Relaxed structures: I-4 Ti3Ge(101) on Pm-3m NdZn(110)

2 cells of Ti3Ge(101) on 6 of NdZn(110), with [010] along [1-10]; the film is strained by +1.4% and −3.9% in the plane and +1.0% along its normal. The learned potential PET-MAD placed the film on the substrate, for up to three pairs of terminations. DFT then relaxed up to 6 Å on each side of the interface, with the rest of the substrate held and the rest of the film rigid, and the same atoms of each slab alone.

The interface (24 Ge, 30 Nd, 72 Ti and 30 Zn atoms), relaxed in r2SCAN+rVV10:
156
Lattice="0 10.3292 0 -10.9557 0 0 0 0 38.4" pbc="T T F"
Nd -7.303 5.149 6.506
Nd -3.651 5.149 6.506
Nd 0 5.149 6.506
Nd -7.303 10.313 6.506
Nd -3.651 10.313 6.506
Nd 0 10.313 6.506
Zn -9.126 2.565 6.79
Zn -5.474 2.565 6.79
Zn -1.822 2.565 6.79
Zn -9.126 7.73 6.79
Zn -5.474 7.73 6.79
Zn -1.822 7.73 6.79
Zn -9.123 0.005 9.052
Zn -5.471 0.005 9.052
Zn -1.819 0.005 9.052
Zn -9.123 5.169 9.052
Zn -5.471 5.169 9.052
Zn -1.819 5.169 9.052
Nd -7.305 2.583 9.349
Nd -3.653 2.583 9.349
Nd -0.001 2.583 9.349
Nd -7.305 7.747 9.349
Nd -3.653 7.747 9.349
Nd -0.001 7.747 9.349
Nd -7.304 0 11.931
Nd -3.652 0 11.931
Nd 0 0 11.931
Zn -9.13 2.582 11.931
Zn -5.478 2.582 11.931
Zn -1.826 2.582 11.931
Nd -7.304 5.165 11.931
Nd -3.652 5.165 11.931
Nd 0 5.165 11.931
Zn -9.13 7.747 11.931
Zn -5.478 7.747 11.931
Zn -1.826 7.747 11.931
Zn -1.746 0.22 14.349
Zn -9.105 5.224 14.337
Zn -5.502 5.157 14.324
Nd -0.047 2.676 14.376
Nd -3.754 2.685 14.494
Zn -5.6 0.092 14.571
Nd -3.926 7.687 14.601
Nd -7.497 7.782 14.616
Nd -0.332 7.803 14.582
Zn -1.897 5.134 14.723
Zn -9.327 10.316 14.652
Nd -7.485 2.594 14.857
Nd -3.371 10.08 16.748
Zn -1.734 3.16 16.84
Zn -9.873 8.235 17.011
Zn -5.298 2.361 17.074
Nd -10.083 4.889 17.053
Nd -6.512 5.442 17.08
Nd -7.468 10.108 17.24
Nd -10.71 1.03 17.499
Zn -5.296 8.134 17.576
Nd -2.97 5.787 17.653
Zn -1.324 8.332 18.261
Ge -3.132 2.007 18.598
Zn -7.324 2.683 18.554
Ge -8.545 7.07 18.672
Ti -5.447 0.655 19.366
Ti -4.808 3.764 19.514
Ti -0.125 5.945 19.464
Ti -10.081 9.063 19.581
Ti -1.774 0.122 19.855
Ti -1.245 3.266 19.911
Ti -7.308 5.194 19.909
Ti -3.779 8.572 19.867
Ti -9.377 3.46 19.977
Ti -6.672 8.306 20.024
Ge -5.015 6.296 20.278
Ge -10.537 1.229 20.533
Ti -8.049 0.424 20.56
Ti -2.609 5.604 20.853
Ti -1.159 7.863 21.107
Ti -6.682 2.633 21.218
Ti -3.71 1.878 21.256
Ti -9.169 7.019 21.305
Ti -0.037 4.889 21.901
Ti -5.503 10.032 21.863
Ge -8.366 4.559 22.13
Ge -2.875 9.724 22.062
Ti -4.729 4.482 22.346
Ge -2.187 3.627 22.438
Ge -7.693 8.847 22.408
Ti -10.194 9.695 22.389
Ti -6.65 6.462 22.619
Ti -1.217 1.272 22.677
Ti -9.533 2.368 22.814
Ti -4.043 7.548 22.771
Ge -5.361 1.933 23.306
Ge -10.866 7.142 23.287
Ti -7.65 0.667 23.87
Ti -2.173 5.833 23.876
Ti -6.877 3.828 24.153
Ti -1.409 9.012 24.162
Ti -3.89 0.067 24.361
Ti -9.394 5.281 24.375
Ti -0.53 3.441 24.526
Ti -6.008 8.605 24.526
Ti -3.416 3.037 24.609
Ti -8.894 8.202 24.609
Ti -10.225 0.422 24.989
Ti -4.747 5.587 24.989
Ge -1.696 1.191 25.27
Ge -7.174 6.356 25.27
Ti -8.814 2.643 25.744
Ti -3.336 7.807 25.744
Ti -5.9 1.83 25.936
Ti -0.422 6.995 25.936
Ti -2.23 4.84 26.499
Ti -7.708 10.005 26.499
Ge -10.513 4.553 26.651
Ge -5.036 9.717 26.651
Ge -4.443 3.724 26.985
Ti -6.96 4.473 26.977
Ge -9.921 8.888 26.985
Ti -1.483 9.638 26.977
Ti -3.42 1.345 27.215
Ti -8.898 6.509 27.215
Ti -0.778 2.442 27.464
Ti -6.255 7.606 27.464
Ge -7.592 1.928 27.902
Ge -2.114 7.093 27.902
Ti -9.814 0.647 28.536
Ti -4.336 5.812 28.536
Ti -9.07 3.805 28.836
Ti -3.592 8.97 28.836
Ti -6.143 0.028 28.974
Ti -0.665 5.192 28.974
Ti -5.704 3.137 29.215
Ti -0.226 8.302 29.215
Ti -2.787 3.408 29.299
Ti -8.265 8.572 29.299
Ti -1.511 0.576 29.418
Ti -6.989 5.741 29.418
Ge -4.013 1.156 29.727
Ge -9.49 6.321 29.727
Ti -0.092 2.538 30.227
Ti -5.57 7.702 30.227
Ti -8.112 1.739 30.524
Ti -2.634 6.904 30.524
Ti -4.548 4.823 31.113
Ti -10.026 9.987 31.113
Ge -7.12 4.036 31.481
Ti -9.765 4.488 31.519
Ge -1.605 4.54 31.497
Ge -1.642 9.201 31.481
Ge -7.083 9.705 31.497
Ti -4.287 9.652 31.519
Ti -5.563 1.794 31.67
Ti -2.552 1.772 31.739
Ti -8.03 6.937 31.739
Ti -0.085 6.958 31.67

The strained slab of I-4 Ti3Ge(101) alone (24 Ge and 72 Ti atoms), relaxed in r2SCAN+rVV10:
96
Lattice="0 10.3292 0 -10.9557 0 0 0 0 26.88" pbc="T T F"
Ge -3.29 1.785 6.85
Ge -8.768 6.949 6.85
Ti -5.649 0.92 7.599
Ti -0.172 6.085 7.599
Ti -4.635 3.852 7.778
Ti -10.112 9.017 7.778
Ti -1.718 0.251 8.14
Ti -7.196 5.416 8.14
Ti -9.281 3.607 8.177
Ti -3.803 8.772 8.177
Ti -1.43 3.15 8.269
Ti -6.908 8.315 8.269
Ge -10.47 1.334 8.63
Ge -4.992 6.499 8.631
Ti -8.089 0.548 9.104
Ti -2.611 5.712 9.104
Ti -6.649 2.777 9.405
Ti -1.171 7.942 9.405
Ti -3.766 1.916 9.525
Ti -9.243 7.08 9.525
Ti -0.059 4.915 10.053
Ti -5.537 10.079 10.052
Ge -8.352 4.68 10.318
Ge -2.874 9.845 10.318
Ti -4.722 4.572 10.557
Ti -10.2 9.737 10.557
Ge -2.216 3.704 10.705
Ge -7.694 8.869 10.705
Ti -1.181 1.369 10.89
Ti -6.66 6.533 10.89
Ti -9.505 2.493 10.984
Ti -4.027 7.658 10.984
Ge -5.401 2.001 11.546
Ge -10.879 7.166 11.546
Ti -7.66 0.742 12.104
Ti -2.182 5.906 12.104
Ti -6.893 3.913 12.385
Ti -1.415 9.077 12.385
Ti -3.922 0.156 12.601
Ti -9.4 5.321 12.601
Ti -0.544 3.5 12.767
Ti -6.022 8.665 12.767
Ti -3.431 3.097 12.85
Ti -8.909 8.261 12.85
Ti -10.239 0.482 13.23
Ti -4.761 5.646 13.23
Ge -1.711 1.251 13.511
Ge -7.189 6.416 13.511
Ti -8.828 2.703 13.984
Ti -3.35 7.867 13.984
Ti -5.914 1.89 14.176
Ti -0.436 7.054 14.176
Ti -2.244 4.9 14.739
Ti -7.722 10.064 14.739
Ge -10.528 4.612 14.891
Ge -5.05 9.777 14.891
Ge -4.457 3.783 15.226
Ti -6.975 4.533 15.218
Ge -9.935 8.948 15.226
Ti -1.497 9.697 15.218
Ti -3.434 1.405 15.455
Ti -8.912 6.569 15.455
Ti -0.792 2.501 15.705
Ti -6.27 7.666 15.705
Ge -7.606 1.988 16.143
Ge -2.128 7.152 16.143
Ti -9.828 0.707 16.776
Ti -4.35 5.871 16.776
Ti -9.084 3.865 17.077
Ti -3.606 9.03 17.077
Ti -6.157 0.087 17.215
Ti -0.679 5.252 17.215
Ti -5.718 3.197 17.456
Ti -2.801 3.467 17.539
Ti -0.24 8.362 17.456
Ti -8.279 8.632 17.539
Ti -1.525 0.636 17.659
Ti -7.003 5.8 17.659
Ge -4.027 1.216 17.967
Ge -9.505 6.381 17.967
Ti -0.106 2.598 18.467
Ti -5.584 7.762 18.467
Ti -8.126 1.799 18.765
Ti -2.648 6.963 18.765
Ti -4.563 4.882 19.353
Ti -10.04 10.047 19.353
Ge -7.135 4.096 19.722
Ge -1.62 4.6 19.738
Ge -1.657 9.26 19.722
Ge -7.097 9.764 19.738
Ti -9.78 4.548 19.759
Ti -4.302 9.712 19.759
Ti -5.577 1.853 19.91
Ti -0.099 7.018 19.91
Ti -2.566 1.832 19.98
Ti -8.044 6.996 19.98

The interface (24 Ge, 30 Nd, 72 Ti and 30 Zn atoms), relaxed in r2SCAN+rVV10:
156
Lattice="0 10.3292 0 -10.9557 0 0 0 0 40.32" pbc="T T F"
Nd -7.303 5.149 7.262
Nd -3.651 5.149 7.262
Nd 0 5.149 7.262
Nd -7.303 10.313 7.262
Nd -3.651 10.313 7.262
Nd 0 10.313 7.262
Zn -9.126 2.565 7.545
Zn -5.474 2.565 7.545
Zn -1.822 2.565 7.545
Zn -9.126 7.73 7.545
Zn -5.474 7.73 7.545
Zn -1.822 7.73 7.545
Zn -9.123 0.005 9.808
Zn -5.471 0.005 9.808
Zn -1.819 0.005 9.808
Zn -9.123 5.169 9.808
Zn -5.471 5.169 9.808
Zn -1.819 5.169 9.808
Nd -7.305 2.583 10.105
Nd -3.653 2.583 10.105
Nd -0.001 2.583 10.105
Nd -7.305 7.747 10.105
Nd -3.653 7.747 10.105
Nd -0.001 7.747 10.105
Nd -7.304 0 12.686
Nd -3.652 0 12.686
Nd 0 0 12.686
Zn -9.13 2.582 12.686
Zn -5.478 2.582 12.686
Zn -1.826 2.582 12.686
Nd -7.304 5.165 12.686
Nd -3.652 5.165 12.686
Nd 0 5.165 12.686
Zn -9.13 7.747 12.686
Zn -5.478 7.747 12.686
Zn -1.826 7.747 12.686
Nd -3.58 2.409 14.988
Zn -1.654 10.225 15.119
Nd -7.467 2.449 15.176
Zn -5.444 4.87 15.24
Zn -9.188 5.227 15.152
Zn -5.622 0.067 15.3
Nd -3.623 7.799 15.338
Zn -8.993 10.056 15.289
Nd -10.947 2.639 15.425
Zn -2.013 5.022 15.483
Nd -0.071 7.59 15.475
Nd -7.103 7.712 15.457
Zn -5.351 2.701 17.188
Nd -3.477 0.151 17.475
Zn -2.349 3.062 17.601
Nd -7.541 4.738 17.659
Zn -8.917 7.82 17.836
Nd -10.747 10.305 17.758
Nd -4.046 5.4 17.953
Nd -0.216 5.198 18.116
Nd -7.051 0.302 18.3
Zn -5.061 8.125 18.466
Zn -2.157 7.771 18.57
Zn -9.477 2.586 18.788
Ti -4.648 2.614 19.629
Ti -1.728 1.933 19.817
Ti -7.291 7.061 19.825
Ti -10.507 7.705 19.915
Ge -6.268 4.663 20.335
Ti -3.691 10.142 20.267
Ti -8.961 4.827 20.401
Ge -1.06 9.814 20.361
Ge -0.185 3.651 20.814
Ti -2.587 4.696 20.756
Ge -5.869 8.956 20.759
Ti -8.387 9.562 20.841
Ti -10.159 1.242 21.079
Ti -4.677 6.591 21.062
Ti -7.491 2.546 21.309
Ti -2.099 7.603 21.354
Ge -3.394 2.035 21.723
Ge -8.918 7.09 21.77
Ti -5.709 0.776 22.225
Ti -0.23 5.826 22.294
Ti -4.952 3.876 22.48
Ti -10.533 8.977 22.493
Ti -1.999 0.116 22.719
Ti -7.4 5.245 22.722
Ti -9.511 3.433 22.926
Ti -4.129 8.714 22.857
Ti -1.437 3.105 23.021
Ti -6.968 8.237 23.017
Ti -2.793 5.617 23.348
Ti -8.298 0.438 23.353
Ge -10.744 1.197 23.634
Ge -5.228 6.404 23.632
Ti -6.858 2.68 24.096
Ti -1.441 7.861 24.147
Ti -3.969 1.898 24.326
Ti -9.445 7.041 24.356
Ti -0.292 4.882 24.911
Ti -5.794 10.078 24.863
Ge -8.567 4.598 25.037
Ge -3.122 9.773 25.035
Ge -2.491 3.745 25.374
Ti -4.976 4.547 25.41
Ge -7.969 8.909 25.374
Ti -10.454 9.711 25.41
Ti -1.483 1.34 25.695
Ti -6.961 6.505 25.695
Ti -9.806 2.474 25.901
Ti -4.328 7.639 25.901
Ge -5.681 1.983 26.296
Ge -0.203 7.148 26.296
Ti -7.935 0.704 26.902
Ti -2.457 5.869 26.902
Ti -7.184 3.873 27.159
Ti -1.707 9.037 27.159
Ti -4.165 0.135 27.337
Ti -9.643 5.299 27.337
Ti -0.825 3.498 27.529
Ti -6.303 8.663 27.529
Ti -3.711 3.095 27.612
Ti -9.189 8.259 27.612
Ti -10.542 0.536 27.958
Ti -5.064 5.7 27.958
Ge -2.023 1.238 28.25
Ge -7.501 6.403 28.25
Ti -9.104 2.649 28.77
Ti -3.626 7.814 28.77
Ti -6.23 1.857 28.969
Ti -0.752 7.022 28.969
Ti -2.527 4.936 29.526
Ti -8.005 10.101 29.526
Ge -10.702 4.618 29.624
Ge -5.224 9.782 29.624
Ge -4.809 3.819 29.847
Ge -10.287 8.983 29.847
Ti -7.311 4.573 30.063
Ti -1.833 9.737 30.063
Ti -3.737 1.47 30.315
Ti -9.215 6.634 30.315
Ti -1.12 2.56 30.394
Ti -6.598 7.724 30.394
Ge -7.95 2.032 31.076
Ge -2.472 7.197 31.076
Ti -10.207 0.748 31.257
Ti -4.729 5.912 31.257
Ti -6.337 0.199 31.76
Ti -0.859 5.364 31.76
Ti -9.379 4.045 31.861
Ti -3.902 9.209 31.861
Ti -3.177 3.568 32.049
Ti -8.655 8.732 32.049
Ti -5.88 3.23 32.065
Ti -0.402 8.395 32.065
Ti -1.854 0.838 32.344
Ti -7.332 6.002 32.344
Ge -4.336 1.294 32.973
Ge -9.814 6.459 32.973

The strained slab of I-4 Ti3Ge(101) alone (24 Ge and 72 Ti atoms), relaxed in r2SCAN+rVV10:
96
Lattice="0 10.3292 0 -10.9557 0 0 0 0 26.88" pbc="T T F"
Ti -1.825 1.878 6.937
Ti -4.801 2.474 6.885
Ti -7.303 7.042 6.937
Ti -10.278 7.641 6.885
Ge -6.287 4.665 7.255
Ti -8.997 4.931 7.346
Ge -0.809 9.831 7.255
Ti -3.52 10.096 7.346
Ge -0.217 3.699 7.682
Ge -5.695 8.864 7.682
Ti -2.746 4.426 7.815
Ti -8.224 9.59 7.816
Ti -10.161 1.339 8.212
Ti -4.683 6.504 8.213
Ti -7.423 2.611 8.486
Ti -1.945 7.776 8.486
Ge -3.404 1.922 8.851
Ge -8.882 7.086 8.851
Ti -5.701 0.694 9.235
Ti -0.223 5.858 9.236
Ti -4.957 3.827 9.484
Ti -10.434 8.992 9.483
Ti -1.874 0.08 9.738
Ti -7.352 5.245 9.738
Ti -9.518 3.52 9.865
Ti -4.04 8.684 9.865
Ti -1.414 3.098 9.99
Ti -6.892 8.262 9.99
Ti -8.259 0.441 10.326
Ti -2.781 5.605 10.326
Ge -10.686 1.239 10.697
Ge -5.208 6.404 10.697
Ti -6.845 2.701 11.171
Ti -1.367 7.865 11.171
Ti -3.924 1.876 11.396
Ti -9.402 7.041 11.396
Ti -0.262 4.887 11.911
Ti -5.739 10.051 11.911
Ge -8.545 4.599 12.059
Ge -3.067 9.764 12.06
Ge -2.443 3.74 12.402
Ti -4.928 4.542 12.439
Ge -7.921 8.905 12.402
Ti -10.406 9.707 12.439
Ti -1.435 1.336 12.724
Ti -6.913 6.5 12.724
Ti -9.758 2.47 12.93
Ti -4.28 7.634 12.93
Ge -5.633 1.979 13.325
Ge -0.155 7.144 13.325
Ti -7.887 0.7 13.931
Ti -2.409 5.864 13.931
Ti -7.136 3.869 14.188
Ti -1.659 9.033 14.188
Ti -4.117 0.13 14.366
Ti -9.595 5.295 14.366
Ti -3.663 3.09 14.641
Ti -0.777 3.494 14.558
Ti -9.141 8.255 14.641
Ti -6.255 8.658 14.558
Ti -10.494 0.531 14.987
Ti -5.016 5.696 14.987
Ge -1.975 1.234 15.279
Ge -7.453 6.398 15.279
Ti -9.056 2.645 15.799
Ti -3.578 7.81 15.799
Ti -6.182 1.853 15.998
Ti -0.704 7.017 15.998
Ti -2.479 4.932 16.555
Ti -7.957 10.097 16.555
Ge -10.654 4.613 16.653
Ge -5.176 9.778 16.653
Ge -4.761 3.814 16.876
Ge -10.239 8.979 16.876
Ti -7.263 4.568 17.092
Ti -1.786 9.733 17.092
Ti -3.689 1.465 17.343
Ti -9.167 6.63 17.343
Ti -1.072 2.555 17.423
Ti -6.55 7.72 17.423
Ge -7.902 2.027 18.105
Ge -2.424 7.192 18.105
Ti -10.159 0.744 18.286
Ti -4.681 5.908 18.286
Ti -6.289 0.195 18.789
Ti -0.811 5.359 18.789
Ti -9.331 4.04 18.89
Ti -3.854 9.205 18.89
Ti -5.832 3.226 19.094
Ti -3.13 3.563 19.078
Ti -0.354 8.39 19.094
Ti -8.607 8.728 19.078
Ti -1.806 0.834 19.372
Ti -7.284 5.998 19.372
Ge -4.288 1.29 20.002
Ge -9.766 6.454 20.002

The interface (24 Ge, 30 Nd, 72 Ti and 30 Zn atoms), relaxed in r2SCAN+rVV10:
156
Lattice="0 10.3292 0 -10.9557 0 0 0 0 40.32" pbc="T T F"
Nd -7.303 5.149 7.351
Nd -3.651 5.149 7.351
Nd 0 5.149 7.351
Nd -7.303 10.313 7.351
Nd -3.651 10.313 7.351
Nd 0 10.313 7.351
Zn -9.126 2.565 7.634
Zn -5.474 2.565 7.634
Zn -1.822 2.565 7.634
Zn -9.126 7.73 7.634
Zn -5.474 7.73 7.634
Zn -1.822 7.73 7.634
Zn -9.123 0.005 9.896
Zn -5.471 0.005 9.896
Zn -1.819 0.005 9.896
Zn -9.123 5.169 9.896
Zn -5.471 5.169 9.896
Zn -1.819 5.169 9.896
Nd -7.305 2.583 10.194
Nd -3.653 2.583 10.194
Nd -0.001 2.583 10.194
Nd -7.305 7.747 10.194
Nd -3.653 7.747 10.194
Nd -0.001 7.747 10.194
Nd -7.304 0 12.775
Nd -3.652 0 12.775
Nd 0 0 12.775
Zn -9.13 2.582 12.775
Zn -5.478 2.582 12.775
Zn -1.826 2.582 12.775
Nd -7.304 5.165 12.775
Nd -3.652 5.165 12.775
Nd 0 5.165 12.775
Zn -9.13 7.747 12.775
Zn -5.478 7.747 12.775
Zn -1.826 7.747 12.775
Nd -7.244 2.901 15.249
Zn -5.365 5.311 15.21
Nd -7.202 7.848 15.166
Zn -1.907 0.002 15.274
Zn -8.951 0.318 15.349
Nd -3.577 2.527 15.374
Nd -0.075 2.7 15.368
Zn -9.382 5.218 15.421
Nd -10.809 7.861 15.42
Zn -5.633 0.227 15.591
Nd -3.633 7.858 15.627
Zn -1.617 5.382 15.686
Nd -7.335 5.884 17.602
Nd -0.046 0.29 17.704
Zn -8.621 2.339 17.688
Zn -5.765 2.259 17.743
Zn -1.632 7.079 17.768
Nd -3.88 4.78 17.877
Nd -7.526 9.782 18.003
Zn -2.096 2.481 18.227
Zn -9.9 7.565 18.365
Nd -3.98 10.143 18.46
Nd -10.494 4.344 18.692
Zn -5.692 7.774 19.325
Ti -7.109 3.615 19.612
Ti -1.406 8.864 19.715
Ge -6.117 1.237 20.136
Ti -3.233 6.733 20.115
Ti -8.761 1.399 20.225
Ge -0.591 6.528 20.301
Ge -5.539 5.493 20.421
Ti -8.06 6.437 20.532
Ge -0.02 0.416 20.704
Ti -2.341 1.416 20.661
Ti -4.453 3.152 20.825
Ti -9.861 8.456 20.912
Ti -7.25 9.495 21.229
Ti -1.805 4.378 21.266
Ge -8.842 3.843 21.375
Ge -3.28 9.09 21.37
Ti -5.477 7.627 22.087
Ti -0.039 2.546 22.204
Ti -4.695 0.665 22.308
Ti -10.195 5.757 22.368
Ti -7.204 2.006 22.463
Ti -1.758 7.212 22.528
Ti -6.776 4.978 22.722
Ti -3.846 5.372 22.66
Ti -9.283 0.187 22.759
Ti -1.277 10.115 22.838
Ti -2.591 2.37 23.197
Ti -8.057 7.5 23.158
Ge -5.04 3.135 23.416
Ge -10.497 8.273 23.457
Ti -6.624 9.761 23.933
Ti -1.193 4.63 23.965
Ti -9.217 3.757 24.109
Ti -3.764 8.947 24.068
Ti -0.059 1.597 24.728
Ti -5.557 6.776 24.674
Ge -8.328 1.334 24.84
Ge -2.902 6.509 24.83
Ge -2.26 0.465 25.176
Ti -4.745 1.267 25.212
Ge -7.738 5.63 25.176
Ti -10.223 6.432 25.212
Ti -6.73 3.225 25.498
Ti -1.252 8.39 25.498
Ti -4.097 4.359 25.703
Ti -9.575 9.524 25.703
Ge -10.928 3.869 26.098
Ge -5.45 9.033 26.098
Ti -2.226 2.589 26.705
Ti -7.704 7.754 26.705
Ti -6.954 0.593 26.962
Ti -1.476 5.758 26.962
Ti -9.412 2.02 27.14
Ti -3.934 7.184 27.14
Ti -0.595 0.219 27.331
Ti -6.072 5.383 27.331
Ti -8.959 4.98 27.414
Ti -3.481 10.144 27.414
Ti -4.811 2.383 27.787
Ti -10.289 7.548 27.787
Ge -7.251 3.109 28.043
Ge -1.773 8.273 28.043
Ti -3.379 4.543 28.559
Ti -8.857 9.708 28.559
Ti -0.479 3.772 28.752
Ti -5.957 8.937 28.752
Ti -2.288 1.671 29.3
Ti -7.766 6.836 29.3
Ge -10.499 1.333 29.417
Ge -5.021 6.497 29.417
Ge -4.504 0.533 29.751
Ge -9.982 5.697 29.751
Ti -7.017 1.264 29.861
Ti -1.539 6.428 29.861
Ti -8.954 3.308 30.079
Ti -3.476 8.472 30.079
Ti -6.293 4.386 30.2
Ti -0.815 9.55 30.2
Ge -2.174 3.908 30.822
Ge -7.652 9.073 30.822
Ti -4.411 2.636 31.27
Ti -9.889 7.801 31.27
Ti -9.159 0.676 31.626
Ti -0.652 1.998 31.615
Ti -3.681 5.84 31.626
Ti -6.13 7.163 31.615
Ti -2.804 0.144 31.925
Ti -0.141 5.062 31.936
Ti -8.281 5.309 31.925
Ti -5.619 10.227 31.936
Ti -7.106 2.629 32.129
Ti -1.628 7.794 32.129
Ge -9.572 3.109 32.79
Ge -4.095 8.274 32.79
Ti -5.692 4.704 32.872
Ti -0.214 9.868 32.872

The strained slab of I-4 Ti3Ge(101) alone (24 Ge and 72 Ti atoms), relaxed in r2SCAN+rVV10:
96
Lattice="0 10.3292 0 -10.9557 0 0 0 0 26.88" pbc="T T F"
Ti -6.827 3.769 6.955
Ti -1.349 8.932 6.954
Ge -5.901 1.411 7.225
Ge -0.423 6.575 7.225
Ti -8.549 1.456 7.298
Ti -3.07 6.618 7.298
Ge -0.042 0.682 7.517
Ge -5.52 5.847 7.517
Ti -2.575 1.356 7.765
Ti -8.055 6.516 7.766
Ti -4.502 3.453 8.12
Ti -9.981 8.618 8.121
Ge -8.802 3.898 8.447
Ti -1.728 4.53 8.4
Ge -3.324 9.062 8.447
Ti -7.205 9.696 8.4
Ti -0.023 2.61 9.257
Ti -5.5 7.776 9.256
Ti -4.674 0.726 9.46
Ti -10.152 5.89 9.461
Ti -7.135 2.136 9.604
Ti -1.657 7.3 9.604
Ti -9.291 0.361 9.791
Ti -6.761 5.068 9.79
Ti -3.813 5.526 9.791
Ti -1.284 10.232 9.789
Ti -2.569 2.453 10.274
Ti -8.048 7.617 10.274
Ge -4.999 3.275 10.607
Ge -10.477 8.44 10.607
Ti -1.135 4.71 11.058
Ti -6.612 9.874 11.058
Ti -9.189 3.852 11.191
Ti -3.711 9.017 11.191
Ti -0.033 1.694 11.806
Ti -5.511 6.859 11.806
Ge -8.313 1.437 11.944
Ge -2.835 6.602 11.944
Ge -2.221 0.563 12.287
Ti -4.705 1.365 12.323
Ge -7.699 5.727 12.287
Ti -10.183 6.529 12.323
Ti -6.69 3.323 12.609
Ti -1.212 8.488 12.609
Ti -4.058 4.457 12.814
Ti -9.535 9.621 12.814
Ge -10.888 3.966 13.209
Ge -5.41 9.131 13.209
Ti -2.187 2.687 13.816
Ti -7.664 7.851 13.816
Ti -6.914 0.691 14.072
Ti -1.436 5.856 14.072
Ti -9.372 2.117 14.251
Ti -3.894 7.282 14.251
Ti -0.555 0.316 14.442
Ti -6.033 5.481 14.442
Ti -8.919 5.077 14.525
Ti -3.441 10.242 14.525
Ti -4.771 2.481 14.898
Ti -10.249 7.645 14.898
Ge -7.211 3.206 15.154
Ge -1.733 8.371 15.154
Ti -3.34 4.641 15.669
Ti -8.818 9.805 15.669
Ti -0.44 3.87 15.863
Ti -5.918 9.034 15.863
Ti -2.249 1.769 16.411
Ti -7.727 6.934 16.411
Ge -10.459 1.43 16.528
Ge -4.981 6.595 16.528
Ge -4.465 0.63 16.862
Ge -9.943 5.795 16.862
Ti -6.977 1.361 16.972
Ti -1.499 6.526 16.972
Ti -8.914 3.405 17.189
Ti -3.436 8.57 17.189
Ti -6.253 4.483 17.311
Ti -0.775 9.648 17.311
Ge -2.134 4.006 17.933
Ge -7.612 9.171 17.933
Ti -4.371 2.734 18.381
Ti -9.849 7.898 18.381
Ti -9.12 0.774 18.737
Ti -0.612 2.096 18.726
Ti -3.642 5.938 18.737
Ti -6.09 7.26 18.726
Ti -2.764 0.242 19.035
Ti -0.101 5.16 19.047
Ti -8.242 5.407 19.035
Ti -5.579 10.324 19.047
Ti -7.066 2.727 19.239
Ti -1.588 7.891 19.239
Ge -9.533 3.207 19.9
Ge -4.055 8.371 19.9
Ti -5.652 4.801 19.983
Ti -0.174 9.966 19.983
